Relaxed point defects in InSrBS4 (I222)

Each is one defect in a periodic cell, named by the atoms that it adds and removes. Nearby atoms may have rearranged, and its site needn't be the most stable one. Unless it was free, the lattice is the bulk crystal's, which may come from another functional.

One S vacancy (B8In8S31Sr8, charge +2), relaxed in r2SCAN:
55
Lattice="-7.3435 7.3164 -6.0029 7.3435 7.3164 -6.0029 -7.3435 -7.3164 -6.0029" pbc="T T T"
Sr -7.391 3.625 -14.839
S -6.258 6.408 -14.009
S -4.845 2.689 -13.198
S -2.532 4.875 -13.188
S -9.852 4.768 -13.036
Sr -3.747 0.148 -12.106
B -3.648 3.752 -12.052
B -11.033 3.617 -11.959
Sr -3.518 7.397 -11.81
S -9.895 2.431 -10.882
S -2.458 2.625 -10.942
S -4.787 4.813 -10.874
S -2.478 9.997 -10.743
S -6.119 1.016 -10.213
S -1.102 6.308 -10.202
S -8.493 -1.137 -10.084
S -1.35 -1.057 -10.088
S 1.2 8.503 -10.093
S -6.102 8.475 -10.043
Sr -7.298 3.591 -9.481
In -11.053 -3.488 -9.057
B -7.305 -0.004 -9
In -10.94 3.494 -8.968
In -3.702 3.554 -9.049
Sr -0.048 3.798 -9.048
B -7.272 7.284 -8.997
B 0.04 7.355 -9.004
In -3.732 -3.491 -8.928
Sr -7.412 -3.667 -8.76
B -0.434 -0.235 -8.723
S -6.075 6.02 -8.057
S -1.303 1.122 -7.856
S -8.448 1.194 -7.915
S 1.219 6.223 -7.906
S -6.167 -1.069 -7.802
S -1.123 8.38 -7.801
S -2.47 4.689 -7.228
S -4.858 -4.737 -7.128
S -4.822 2.528 -7.143
S 2.561 2.587 -7.058
S 4.825 4.82 -7.126
Sr -3.616 7.262 -6.352
In -7.711 6.145 -6.313
In -7.275 0.209 -6.022
In 0.084 0.277 -5.971
B -3.671 3.659 -6.048
In 0.008 7.123 -5.987
B 3.695 3.723 -5.889
Sr -3.706 -0.004 -5.798
S -4.867 4.847 -4.957
S -2.535 2.617 -4.827
S 2.512 4.841 -4.845
S -4.825 -2.654 -4.742
S -1.104 -1.009 -4.242
S -0.965 0.901 -1.641

One S vacancy (B8In8S31Sr8, charge +1, atomic moments summing to 0.6 μB), loosely relaxed in r2SCAN:
55
Lattice="-7.3435 7.3164 -6.0029 7.3435 7.3164 -6.0029 -7.3435 -7.3164 -6.0029" pbc="T T T"
In -3.646 10.849 -14.978
Sr -7.408 3.671 -14.898
S -6.385 6.407 -13.99
S -4.812 2.634 -13.211
S -2.515 4.867 -13.179
S -2.497 12.075 -13.165
S -9.866 4.751 -12.993
B -3.63 3.714 -12.064
B -11.063 3.597 -11.963
Sr -3.55 7.388 -11.796
S -9.963 2.396 -10.867
S -2.441 2.608 -10.938
S -4.786 4.772 -10.916
S -2.503 9.987 -10.754
S -6.106 1.051 -10.194
S -1.102 6.315 -10.197
S -8.437 -1.153 -10.095
S -6.097 8.53 -10.06
S 1.202 8.52 -10.099
S -1.568 -1.078 -9.915
Sr -7.35 3.635 -9.432
In -3.721 3.538 -9.055
In -11.028 -3.516 -9.047
In -3.733 -3.389 -8.958
B -7.282 -0.004 -9.005
Sr -0.056 3.773 -9.037
B -7.229 7.292 -8.99
B 0.05 7.367 -9.006
Sr -7.391 -3.696 -8.726
B -0.627 -0.252 -8.63
S -5.973 6.03 -8.207
S -8.442 1.181 -7.926
S 1.223 6.225 -7.92
S -6.14 -1.063 -7.799
S -1.365 1.211 -7.784
S -1.104 8.401 -7.805
S -4.855 -4.726 -7.18
S -2.454 4.688 -7.24
S -4.825 2.548 -7.115
S 2.535 2.531 -7.079
Sr -3.666 7.278 -6.45
In -7.479 6.106 -6.183
Sr 3.716 7.416 -6.129
In -7.274 0.221 -6.024
In 0.063 0.339 -5.954
B -3.632 3.662 -6.036
In 0.049 7.153 -5.986
B 3.685 3.697 -5.944
Sr -3.692 -0.006 -5.805
S 2.492 4.836 -4.916
S -4.77 4.872 -4.943
S -4.882 -2.662 -4.772
S -2.497 2.605 -4.827
S -1.118 -0.986 -4.223
S -0.912 0.885 -1.629

One Sr vacancy (B8In8S32Sr7, charge -2), loosely relaxed in r2SCAN:
55
Lattice="-7.3435 7.3164 -6.0029 7.3435 7.3164 -6.0029 -7.3435 -7.3164 -6.0029" pbc="T T T"
In -3.726 10.897 -15.03
S -6.192 6.251 -13.867
S -4.786 2.559 -13.196
S -2.552 12.074 -13.189
S -9.841 4.753 -13.149
S -2.474 4.755 -13.113
B -11.017 3.638 -12.009
B -3.671 3.645 -12.012
Sr -3.672 7.318 -12.017
S -9.872 2.533 -10.862
S -4.869 4.757 -10.914
S -2.476 9.876 -10.91
S -2.556 2.561 -10.828
S -1.069 -1.066 -10.238
S -6.273 1.066 -10.235
S -1.153 6.251 -10.156
S -6.19 8.383 -10.152
S 1.236 8.391 -10.158
S -8.467 -1.227 -10.053
S 1.125 1.229 -10.049
Sr -7.431 3.61 -9.12
Sr 0.085 11.022 -9.119
In -10.962 -3.572 -9.032
B -7.324 -0.052 -9.026
B -0.021 0.052 -9.027
In -3.726 3.748 -8.99
B -7.363 7.264 -8.991
B 0.02 7.368 -8.992
In -3.619 10.891 -8.99
Sr -7.257 -3.706 -8.901
Sr -0.09 3.706 -8.901
S -6.22 6.086 -7.968
S -1.124 8.545 -7.968
S -6.11 -1.076 -7.858
S -8.496 1.067 -7.864
S -1.237 1.075 -7.861
S 1.07 6.251 -7.782
S -4.817 -4.784 -7.152
S -2.527 4.784 -7.152
S -4.846 2.562 -7.148
S 2.473 2.562 -7.111
In -7.31 0.003 -6.007
Sr -3.672 -0.001 -6.01
In -0.034 0.007 -6.008
B -3.672 3.677 -6.009
B 3.671 3.67 -6.008
In -6.956 7.32 -6.007
In -0.383 7.319 -6.009
Sr 3.673 7.317 -6.005
S -4.85 -2.561 -4.87
S -2.497 2.56 -4.87
S -4.82 4.782 -4.866
S 2.554 4.758 -4.827
S -1.233 -1.075 -4.158
S -1.07 1.066 -1.779

One Sr vacancy (B8In8S32Sr7, charge -1, atomic moments summing to 0.6 μB), loosely relaxed in r2SCAN:
55
Lattice="-7.3435 7.3164 -6.0029 7.3435 7.3164 -6.0029 -7.3435 -7.3164 -6.0029" pbc="T T T"
S -8.413 6.248 -16.239
In -3.722 10.89 -15.021
S -6.195 6.249 -13.866
S -4.793 2.56 -13.195
S -2.549 12.069 -13.192
S -9.837 4.738 -13.143
S -2.471 4.754 -13.111
B -11.014 3.632 -12.01
B -3.673 3.646 -12.012
Sr -3.671 7.316 -12.016
S -9.876 2.526 -10.871
S -4.875 4.756 -10.916
S -2.474 9.876 -10.911
S -2.554 2.563 -10.826
S -6.272 1.068 -10.234
S -1.151 6.249 -10.154
S -6.192 8.386 -10.152
S 1.243 8.39 -10.156
S -8.479 -1.208 -10.044
S 1.135 1.212 -10.045
Sr -7.425 3.612 -9.123
Sr 0.079 11.022 -9.118
In -10.967 -3.572 -9.02
B -7.317 -0.045 -9.02
B -0.026 0.046 -9.021
In -3.723 3.754 -9.001
B -7.369 7.271 -8.998
B 0.027 7.362 -8.998
In -3.625 10.89 -9
Sr -7.265 -3.707 -8.898
Sr -0.083 3.704 -8.901
S -6.209 6.105 -7.975
S -1.135 8.528 -7.977
S -6.105 -1.073 -7.859
S -8.493 1.071 -7.866
S -1.242 1.074 -7.863
S 1.071 6.247 -7.784
S -4.81 -4.792 -7.143
S -4.849 2.58 -7.138
S 2.47 2.561 -7.109
S -2.531 4.792 -7.145
In -7.307 0.004 -6.006
Sr -3.667 -0.002 -6.008
In -0.041 0.007 -6.008
B -3.669 3.686 -6.008
B 3.67 3.669 -6.008
In -6.974 7.32 -6.009
In -0.366 7.319 -6.01
Sr 3.672 7.314 -6.006
S -4.851 -2.578 -4.878
S -2.491 2.579 -4.877
S -4.809 4.793 -4.872
S 2.547 4.754 -4.826
S -1.24 -1.073 -4.156
S -1.073 1.068 -1.782

One B vacancy (B7In8S32Sr8, charge -3), relaxed in r2SCAN:
55
Lattice="-7.3435 7.3164 -6.0029 7.3435 7.3164 -6.0029 -7.3435 -7.3164 -6.0029" pbc="T T T"
S -5.825 8.643 -16.47
Sr -7.342 3.927 -15
In -3.771 4.022 -14.777
S -5.817 5.995 -13.554
S -2.629 11.901 -13.423
S -4.863 9.68 -13.252
S -4.752 2.525 -13.055
S -2.38 4.69 -12.894
B -3.734 10.858 -12.182
In 0.005 7.327 -11.997
In -0.006 -0.002 -11.772
B -3.61 3.542 -11.828
Sr -3.761 7.169 -11.776
S -9.731 2.625 -11.113
S -2.595 9.841 -10.955
S -2.48 2.361 -10.762
S -4.711 4.582 -10.583
S -1.53 -1.325 -10.451
S -6.215 8.394 -10.189
S -8.495 -1.101 -10.141
S -6.193 1.097 -10.145
S -1.117 6.179 -10.135
S 1.123 8.459 -10.126
In -3.568 -3.287 -9.235
In -11.106 3.319 -9.229
B -7.344 -0.001 -9.003
Sr 0.002 3.387 -9.011
Sr -7.343 3.721 -9.007
B 0 7.317 -9.003
In -3.574 3.311 -8.776
S -6.193 -1.099 -7.861
S -8.495 1.1 -7.864
S 1.117 6.175 -7.875
S -1.123 8.455 -7.876
S -6.223 6.233 -7.811
S -1.519 1.331 -7.545
S -4.705 -4.576 -7.434
S -2.474 -2.359 -7.237
S -2.592 4.795 -7.047
S -4.959 2.625 -6.894
B -3.611 -3.541 -6.181
In 0.005 0.005 -6.237
Sr 3.758 7.168 -6.227
Sr -3.773 7.467 -6.235
In -0.005 7.314 -6.009
Sr -3.575 0.15 -5.771
B -3.735 3.776 -5.823
S 2.378 4.689 -5.113
S -4.756 -2.524 -4.956
S -4.871 4.955 -4.762
S -2.636 2.738 -4.574
S -1.124 -1.081 -4.196
B -0.002 -0.002 -3.001
Sr 0.001 3.591 -2.998
S -1.132 1.075 -1.812

One B vacancy (B7In8S32Sr8, charge -2, atomic moments summing to 0.7 μB), relaxed in r2SCAN:
55
Lattice="-7.3435 7.3164 -6.0029 7.3435 7.3164 -6.0029 -7.3435 -7.3164 -6.0029" pbc="T T T"
S -5.82 8.556 -16.386
Sr -7.343 3.893 -14.996
In -3.718 3.962 -14.854
S -5.811 6.077 -13.639
S -2.597 11.951 -13.337
S -4.854 9.732 -13.211
S -4.774 2.562 -13.104
S -2.392 4.714 -12.957
In -7.334 7.314 -12.218
B -3.723 10.902 -12.121
In 0.004 7.327 -11.997
B -3.622 3.584 -11.888
In -0.007 -0.001 -11.792
Sr -3.718 7.219 -11.813
S -9.745 2.601 -11.048
S -2.571 9.88 -10.907
S -2.492 2.412 -10.801
S -4.748 4.633 -10.671
S -1.532 -1.239 -10.367
S -6.215 8.395 -10.193
S -8.498 -1.102 -10.144
S -6.189 1.098 -10.147
S -1.123 6.182 -10.137
S 1.127 8.458 -10.128
In -3.623 -3.354 -9.156
In -11.057 3.381 -9.152
B -7.344 -0.001 -9.003
Sr 0.001 3.422 -9.015
Sr -7.345 3.71 -9.007
B -7.344 7.313 -9.004
B -0.001 7.318 -9.003
In -3.627 3.381 -8.855
S -6.19 -1.1 -7.859
S -8.498 1.102 -7.861
S 1.122 6.178 -7.873
S -1.128 8.454 -7.873
S -6.221 6.231 -7.807
S -1.521 1.239 -7.629
S -4.743 -4.627 -7.345
S -2.489 -2.41 -7.198
S -2.564 4.756 -7.095
S -4.943 2.601 -6.96
Sr 3.719 7.22 -6.195
Sr -3.726 7.417 -6.201
B -3.626 -3.583 -6.119
In -0.005 7.315 -6.009
B -3.72 3.732 -5.884
Sr -3.617 0.1 -5.803
S 2.391 4.716 -5.048
S -4.781 -2.56 -4.906
S -4.857 4.904 -4.803
S -2.602 2.687 -4.66
S -1.124 -1.084 -4.199
Sr -0.002 3.601 -2.997
S -1.13 1.077 -1.809

One In vacancy (B8In7S32Sr8, charge -3), relaxed in r2SCAN:
55
Lattice="-7.3435 7.3164 -6.0029 7.3435 7.3164 -6.0029 -7.3435 -7.3164 -6.0029" pbc="T T T"
S -8.296 6.03 -16.133
In -10.463 4.146 -15.149
Sr -6.921 3.68 -14.968
S -6.074 6.345 -13.863
S -11.88 2.654 -13.521
S -4.647 2.342 -13.12
S -2.444 4.654 -13.021
S -9.666 4.767 -12.939
B -10.997 3.603 -12.094
Sr -3.68 7.314 -12.006
B -3.692 3.602 -11.928
S -5.023 4.766 -11.085
S -2.435 9.975 -11.003
S -10.042 2.342 -10.904
S -2.811 2.651 -10.501
S -1.242 6.315 -10.175
S 1.255 8.329 -10.16
S -8.368 -1.209 -10.128
S -6.319 1.213 -10.127
S 0.971 1.303 -10.131
S -6.072 8.301 -10.145
In 3.104 3.134 -9.151
B 0.005 0.007 -9.058
Sr -7.77 3.679 -9.054
B -7.346 0.002 -9.025
Sr -0.421 3.65 -8.986
B 0.001 7.319 -8.993
In -4.228 4.146 -8.873
S -8.597 1.011 -7.855
S -1.267 0.988 -7.869
S -6.394 6.026 -7.888
S 1.021 6.106 -7.89
S -1.027 8.528 -7.892
S -6.101 -1.003 -7.846
S 4.528 4.654 -7.525
S -2.702 4.968 -7.12
S -4.908 2.657 -7.016
S 2.322 2.542 -6.925
B 3.654 3.71 -6.094
In -7.341 0.03 -6.008
Sr -3.661 -0.003 -6.011
In 0.003 0.023 -6.008
Sr -4.471 7.307 -6.01
In -0.002 7.321 -6.008
Sr 4.471 7.305 -6.011
B -3.656 3.71 -5.923
S -2.323 2.544 -5.088
S -4.9 -2.663 -4.996
S 2.7 4.969 -4.897
S -4.532 4.655 -4.494
S -1.267 -0.973 -4.16
B -0.004 0.005 -2.957
Sr 0.419 3.648 -3.036
In -3.109 3.141 -2.866
S -0.971 1.301 -1.887

One In vacancy (B8In7S32Sr8, charge -2, atomic moments summing to 0.6 μB), relaxed in r2SCAN:
55
Lattice="-7.3435 7.3164 -6.0029 7.3435 7.3164 -6.0029 -7.3435 -7.3164 -6.0029" pbc="T T T"
S -8.09 6.251 -16.289
B -7.176 7.416 -15.086
In -4.148 10.366 -15.115
Sr -7.035 3.735 -14.987
S -6.037 6.358 -13.838
S -4.738 2.403 -13.1
S -9.747 4.737 -13.087
S -2.527 4.706 -13.13
In -7.345 0.078 -12.01
B -11.012 3.632 -12.036
B -3.676 3.63 -11.986
Sr -3.67 7.283 -11.968
S -2.394 9.926 -10.98
S -9.951 2.404 -10.923
S -4.941 4.735 -10.937
S -2.575 2.607 -10.716
S -8.428 -1.12 -10.159
S -1.207 6.306 -10.159
S 1.238 8.378 -10.164
S -6.277 1.222 -10.118
S 1.19 1.38 -10.102
S -6.143 8.337 -10.077
Sr -7.097 -3.598 -9.046
B -7.358 0.037 -9.023
Sr -7.659 3.735 -9.03
In -3.939 3.661 -8.978
Sr -0.25 3.72 -8.974
B 0.013 7.353 -8.993
In -3.407 10.978 -9.041
S -6.136 -1.011 -7.86
S -1.197 1.021 -7.941
S -8.581 1.062 -7.85
S 1.082 6.196 -7.858
S -1.071 8.536 -7.899
S -6.6 6.25 -7.729
S 4.564 4.608 -7.468
S -4.77 -4.705 -7.304
S -2.724 4.898 -7.203
S -4.951 2.608 -7.039
S 2.335 2.528 -6.878
Sr 4.275 7.249 -6.055
In -7.342 0.035 -6.007
Sr -3.667 -0.034 -6.05
In 0.003 0.066 -6.009
B -3.671 3.682 -5.974
B 3.668 3.681 -6.044
Sr -4.273 7.252 -5.968
S -2.337 2.529 -5.141
S -4.818 -2.609 -4.889
S 2.72 4.897 -4.814
S -4.569 4.607 -4.549
S -1.301 -0.961 -4.185
B -0.164 0.098 -2.934
In -3.198 3.052 -2.907
S -1.191 1.378 -1.918

One interstitial S atom (B8In8S33Sr8, charge -2), relaxed in r2SCAN:
57
Lattice="-7.3435 7.3164 -6.0029 7.3435 7.3164 -6.0029 -7.3435 -7.3164 -6.0029" pbc="T T T"
S -8.44 6.132 -16.141
In -3.739 3.852 -15.009
Sr -7.334 3.657 -14.723
S -6.317 6.433 -13.647
S -4.847 2.596 -13.187
S -9.831 4.716 -13.181
S -4.506 9.823 -13.196
S -2.343 12.128 -13.157
S -2.531 4.776 -13.11
B -10.982 3.657 -12.013
B -3.707 3.657 -12.01
B -3.455 10.973 -12.013
Sr -10.98 0.039 -11.926
Sr -3.713 7.277 -11.924
S -2.539 2.537 -10.903
S -2.342 9.821 -10.868
S -9.842 2.599 -10.835
S -4.857 4.715 -10.841
S -6.318 0.881 -10.377
S 1.114 1.11 -10.153
S -1.117 6.207 -10.157
S 1.098 8.497 -10.133
S -8.74 -1.089 -9.974
S -5.946 8.398 -9.973
Sr -7.348 3.657 -9.302
B -7.389 -0.001 -9.036
B -0.047 -0.004 -8.985
In -3.749 3.475 -9.01
B -7.299 7.313 -9.037
B 0.043 7.316 -8.986
In -3.6 10.796 -9.009
Sr -0.008 3.656 -8.91
S -1.399 1.08 -8.049
S 1.394 6.227 -8.05
S -6.229 -1.112 -7.867
S -8.442 1.18 -7.887
S -6.25 6.132 -7.885
S -1.029 8.195 -7.644
S -2.837 4.809 -7.19
S -4.807 -4.778 -7.118
S -5.002 2.503 -7.148
Sr -3.63 -0.037 -6.09
Sr 3.626 7.352 -6.092
In -7.341 0.071 -6.01
In 0.002 1.011 -6.011
B -3.89 3.658 -6.006
S -0.001 3.654 -6.014
In 0 6.306 -6.011
In -7.343 7.251 -6.01
S -4.815 -2.54 -4.91
S -5.002 4.813 -4.863
S -2.836 2.51 -4.822
S 2.831 4.807 -4.828
S -1.027 -0.882 -4.378
Sr 0.006 3.655 -3.117
In -3.611 -3.464 -3.01
S -1.117 1.109 -1.866

One interstitial S atom (B8In8S33Sr8, charge -1, atomic moments summing to 0.7 μB), relaxed in r2SCAN:
57
Lattice="-7.3435 7.3164 -6.0029 7.3435 7.3164 -6.0029 -7.3435 -7.3164 -6.0029" pbc="T T T"
S -6.22 8.397 -16.161
S -8.461 6.122 -16.149
In -3.709 3.832 -15.011
Sr -7.339 3.658 -14.739
S -6.298 6.372 -13.685
S -4.817 2.594 -13.189
S -9.863 4.72 -13.179
S -4.627 9.853 -13.178
S -2.394 12.111 -13.152
S -2.499 4.776 -13.118
Sr -10.998 0.031 -11.951
B -3.674 3.657 -12.013
B -3.522 10.976 -12.011
Sr -3.698 7.285 -11.948
S -2.505 2.54 -10.9
S -2.395 9.839 -10.871
S -9.871 2.594 -10.835
S -4.825 4.719 -10.842
S -6.295 0.943 -10.336
S -1.127 6.236 -10.162
S 1.118 8.505 -10.141
S -8.697 -1.084 -9.998
S -5.984 8.39 -9.993
Sr -7.345 3.657 -9.286
B -7.384 0.021 -9.023
B -0.043 -0.025 -8.998
In -3.717 3.494 -9.012
Sr -0.005 3.653 -9.004
B -7.303 7.292 -9.023
B 0.038 7.338 -8.999
In -3.629 10.813 -9.007
S -1.362 1.072 -8.028
S 1.351 6.232 -8.026
S -6.22 -1.083 -7.861
S -8.465 1.188 -7.88
S -6.229 6.121 -7.877
S -1.05 8.259 -7.685
S -2.719 4.783 -7.177
S -4.841 -4.776 -7.121
S -4.949 2.521 -7.148
Sr -3.652 -0.031 -6.07
Sr 3.649 7.346 -6.07
B -3.671 -3.659 -6.008
In -7.343 0.089 -6.01
In 0 0.773 -6.01
S 0 3.641 -6.012
B -3.823 3.659 -6.009
In 0.001 6.554 -6.01
In -7.342 7.23 -6.009
S -4.846 -2.542 -4.9
S -4.951 4.796 -4.869
S -2.718 2.537 -4.841
S 2.718 4.784 -4.84
S -1.049 -0.942 -4.337
In -3.638 -3.487 -3.009
Sr 0.006 3.655 -3.019
S -1.125 1.08 -1.859

One interstitial S atom (B8In8S33Sr8, charge -3, atomic moments summing to 0.6 μB), relaxed in r2SCAN:
57
Lattice="-7.3435 7.3164 -6.0029 7.3435 7.3164 -6.0029 -7.3435 -7.3164 -6.0029" pbc="T T T"
S -8.446 6.109 -16.171
In -3.725 3.917 -15.011
Sr -7.348 3.654 -14.742
S -6.353 6.399 -13.673
S -4.849 2.617 -13.208
S -9.832 4.704 -13.201
S -4.504 9.842 -13.213
S -12.134 2.521 -13.096
S -2.548 4.796 -13.082
S -2.342 12.143 -13.142
B -10.97 3.657 -12.013
B -3.718 3.658 -12.009
B -3.457 10.974 -12.015
Sr -10.929 0.035 -11.918
Sr -3.755 7.285 -11.919
S -2.555 2.52 -10.929
S -2.346 9.807 -10.882
S -9.843 2.613 -10.815
S -4.858 4.699 -10.819
S -6.354 0.912 -10.348
S 1.106 8.517 -10.168
S 1.099 1.109 -10.142
S -1.097 6.202 -10.142
S -8.818 -1.072 -9.908
S -5.873 8.381 -9.907
Sr -7.358 3.653 -9.283
B -7.435 0.008 -9.03
B -0.09 -0.016 -8.992
In -3.73 3.421 -9.007
B -7.256 7.303 -9.03
B 0.091 7.325 -8.992
In -3.606 10.741 -9.011
Sr -0.007 3.654 -8.882
S -1.473 1.063 -8.115
S 1.475 6.244 -8.114
S -6.247 -1.116 -7.88
S -8.45 1.2 -7.854
S -6.244 6.109 -7.854
S -0.987 8.229 -7.673
S -2.84 4.795 -7.2
S -5 2.492 -7.138
Sr -3.582 -0.032 -6.097
Sr 3.59 7.35 -6.101
In -7.346 0.05 -6.01
In -0.002 1.031 -6.011
B -3.888 3.659 -6.005
S -0.004 3.653 -6.014
In -0.002 6.282 -6.011
In -7.347 7.265 -6.009
S -4.799 -2.523 -4.936
S -5.004 4.825 -4.876
S -2.84 2.526 -4.806
S 2.834 4.791 -4.817
S -0.991 -0.916 -4.35
Sr -0.005 3.655 -3.144
In -3.614 -3.4 -3.009
S -1.1 1.111 -1.877

One interstitial Sr atom (B8In8S32Sr9, charge +2), loosely relaxed in r2SCAN:
57
Lattice="-7.3435 7.3164 -6.0029 7.3435 7.3164 -6.0029 -7.3435 -7.3164 -6.0029" pbc="T T T"
S -6.118 8.378 -16.266
In -3.707 3.718 -15.008
B -7.253 7.404 -15.013
Sr -7.344 3.677 -14.945
S -6.099 6.283 -13.879
S -4.888 2.576 -13.168
S -9.801 4.77 -13.161
S -2.433 12.086 -13.16
S -12.111 2.549 -13.123
S -2.579 4.796 -13.12
S -4.742 9.879 -13.142
Sr -11.023 -0.001 -11.956
In -7.348 0.177 -12.008
B -10.942 3.672 -12.008
B -3.752 3.674 -12.01
In -7.344 7.175 -12.009
Sr -3.673 7.343 -11.952
B -3.57 10.99 -12.009
S -2.584 2.547 -10.897
S -9.806 2.574 -10.851
S -4.892 4.771 -10.855
S -2.43 9.893 -10.86
S -1.231 6.291 -10.265
S -8.323 -1.259 -10.16
S -6.1 1.07 -10.139
S -1.177 -1.032 -10.026
S 1.174 8.381 -10.023
Sr -0.005 3.676 -9.753
Sr -7.344 3.675 -9.073
B -7.253 -0.052 -9.007
In -3.716 3.63 -9.012
B -0.097 7.264 -9.009
In -3.635 10.949 -9.003
Sr -7.347 -3.64 -8.261
S -8.524 1.065 -7.992
S -6.176 6.284 -7.991
S -0.974 1.295 -7.853
S 0.97 6.058 -7.855
S -1.251 8.385 -7.876
S -6.119 -1.027 -7.754
S -4.92 2.575 -7.154
S -2.61 4.783 -7.144
Sr -3.681 0.025 -6.062
Sr 3.666 7.317 -6.064
In -7.344 0.295 -6.007
B -3.78 3.674 -6.007
Sr -0.004 3.681 -6.006
In -7.35 7.063 -6.007
S -4.771 -2.522 -4.895
S -2.61 2.562 -4.874
S -4.918 4.771 -4.857
S 2.603 4.782 -4.87
S 0.966 1.297 -4.157
S -1.252 -1.034 -4.137
In -3.646 -3.602 -3.008
B -0.1 0.088 -3.003
S -1.236 1.062 -1.752

One interstitial Sr atom (B8In8S32Sr9, charge +1, atomic moments summing to 0.6 μB), loosely relaxed in r2SCAN:
57
Lattice="-7.3435 7.3164 -6.0029 7.3435 7.3164 -6.0029 -7.3435 -7.3164 -6.0029" pbc="T T T"
S -6.104 8.385 -16.289
Sr -7.344 3.671 -14.954
In -3.71 3.722 -15.008
B -7.235 7.411 -15.027
S -6.081 6.268 -13.932
S -4.893 2.576 -13.167
S -9.795 4.771 -13.154
S -2.44 12.094 -13.151
S -12.107 2.551 -13.121
S -2.583 4.795 -13.118
S -4.742 9.882 -13.142
Sr -10.989 0.01 -11.97
In -7.346 0.192 -12.007
B -10.936 3.672 -12.008
B -3.759 3.673 -12.011
In -7.345 7.171 -12.01
Sr -3.694 7.339 -11.971
In -0.005 7.607 -12.008
B -3.573 10.99 -12.008
S -2.59 2.548 -10.899
S -9.804 2.575 -10.852
S -4.898 4.771 -10.862
S -2.44 9.886 -10.865
S -1.247 6.28 -10.29
S -8.295 -1.303 -10.106
S -6.076 1.081 -10.072
S -1.175 -1.027 -10.032
S 1.173 8.371 -10.032
Sr -0.014 3.674 -9.758
Sr -7.355 3.671 -9.064
B -7.235 -0.063 -8.988
In -3.712 3.632 -9.014
B -0.116 7.253 -9.025
In -3.633 10.949 -9.001
Sr -7.343 -3.644 -8.256
S -8.524 1.056 -7.982
S -6.177 6.291 -7.984
S -0.952 1.334 -7.904
S 0.943 6.013 -7.909
S -1.274 8.398 -7.938
S -6.105 -1.037 -7.724
S -4.911 2.57 -7.15
S -2.609 4.784 -7.137
Sr -3.648 0.02 -6.048
B -3.777 3.674 -6.007
Sr -0.005 3.68 -6.007
In -7.351 7.068 -6.008
Sr 3.638 7.325 -6.05
S -4.768 -2.522 -4.897
S -2.609 2.563 -4.875
S -4.911 4.779 -4.864
S 2.601 4.782 -4.874
S -1.268 -1.047 -4.09
S 0.943 1.337 -4.106
In -3.637 -3.593 -3.008
B -0.117 0.096 -2.991
S -1.25 1.068 -1.729

One interstitial B atom (B9In8S32Sr8, charge +3), relaxed in r2SCAN:
57
Lattice="-7.3435 7.3164 -6.0029 7.3435 7.3164 -6.0029 -7.3435 -7.3164 -6.0029" pbc="T T T"
S -6.114 8.322 -16.154
B -7.325 7.256 -15.013
In -3.756 3.814 -14.901
S -6.208 6.064 -13.913
S -9.818 4.748 -13.26
S -4.751 9.841 -13.321
S -4.892 2.484 -13.081
S -2.476 12.078 -13.135
S -2.525 4.677 -13.041
In -7.304 1.782 -12.098
B -10.946 3.658 -12.125
B -3.672 10.908 -12.09
Sr -11.099 0.074 -12.013
In -0.029 0.061 -12.025
In -7.324 7.144 -12.021
In -0.04 7.067 -12.01
Sr -3.763 7.269 -12.023
Sr -3.715 -0.121 -11.878
B -3.681 3.584 -11.895
S -9.707 2.55 -10.967
S -2.516 9.8 -10.965
S -2.463 2.458 -10.854
S -4.824 4.658 -10.745
S -8.456 -1.214 -10.451
S -1.199 -1.07 -10.189
S -6.163 8.315 -10.193
S -6.12 1.112 -10.088
S -8.433 6.064 -10.127
S -1.309 6.112 -10.081
S 1.124 8.096 -10.011
Sr -0.054 10.953 -9.481
B -7.263 -0.06 -9.095
Sr 0.192 3.546 -9.118
In -10.829 3.701 -9.062
In -3.655 10.927 -9.088
In -3.516 3.58 -9.002
B -7.306 7.237 -9.018
B -0.258 7.246 -8.929
Sr -7.247 3.651 -8.623
S -6.163 -1.181 -7.978
S -8.526 0.87 -7.968
S -1.348 8.565 -8.016
S -1.084 1.072 -7.836
S -6.105 6.234 -7.805
S 0.57 6.198 -7.358
S -4.811 -4.75 -7.19
S -4.611 2.643 -7.069
S -2.272 4.789 -6.953
B -0.81 5.726 -6.213
Sr -3.555 -0.05 -5.951
B -3.584 3.668 -5.791
S -4.74 -2.612 -4.898
S 2.457 4.624 -4.935
S -4.815 4.797 -4.838
S -2.552 2.547 -4.648
Sr 0.025 3.498 -3.015
S -1.19 1.015 -1.918

One interstitial B atom (B9In8S32Sr8, charge +2, atomic moments summing to 0.6 μB), relaxed in r2SCAN:
57
Lattice="-7.3435 7.3164 -6.0029 7.3435 7.3164 -6.0029 -7.3435 -7.3164 -6.0029" pbc="T T T"
S -6.138 8.295 -16.147
B -7.334 7.209 -15.02
In -3.629 3.743 -14.936
S -6.203 6.029 -13.92
S -9.88 4.693 -13.195
S -4.696 2.43 -13.149
S -2.409 4.692 -13.081
In -7.391 2.442 -12.056
Sr -3.735 7.257 -12.097
In -0.052 0.044 -12.025
Sr -11.068 0.051 -12.025
B -3.582 3.563 -11.976
In -0.044 7.031 -12.013
In -7.322 7.095 -12.021
B -3.697 10.913 -12.048
Sr -3.832 -0.106 -11.746
S -2.5 9.784 -10.989
S -9.917 2.519 -10.853
S -4.791 4.656 -10.871
S -2.418 2.462 -10.841
S -8.429 -1.214 -10.476
S -1.193 -1.13 -10.192
S -6.137 8.269 -10.208
S -6.185 1.188 -10.133
S -8.419 6.025 -10.119
S -1.323 6.122 -10.076
S 1.113 8.095 -10.019
Sr -0.007 10.893 -9.439
B -7.248 -0.004 -9.124
Sr 0.123 3.525 -9.095
In -3.525 3.682 -9.061
B -7.281 7.207 -9.018
In -3.607 10.762 -9.032
B -0.26 7.255 -8.889
Sr -7.286 3.612 -8.589
S -6.143 -1.14 -7.998
S -8.544 0.864 -7.963
S -1.339 8.537 -7.95
S -1.103 1.007 -7.834
S -6.102 6.199 -7.794
S 0.605 6.154 -7.393
S 2.54 2.548 -7.27
S -4.892 -4.779 -7.148
S -4.572 2.673 -7.124
S 4.802 4.806 -7.095
S -2.248 4.8 -6.986
B -0.772 5.756 -6.234
B -3.707 -3.681 -6.048
Sr -3.588 -0.051 -6.019
B -3.533 3.671 -5.836
S -4.854 -2.567 -4.896
S 2.478 4.581 -4.823
S -4.753 4.77 -4.826
S -2.472 2.523 -4.737
In -3.601 -3.517 -3.016
Sr 0.07 3.507 -3.039
S -1.15 1.006 -1.945
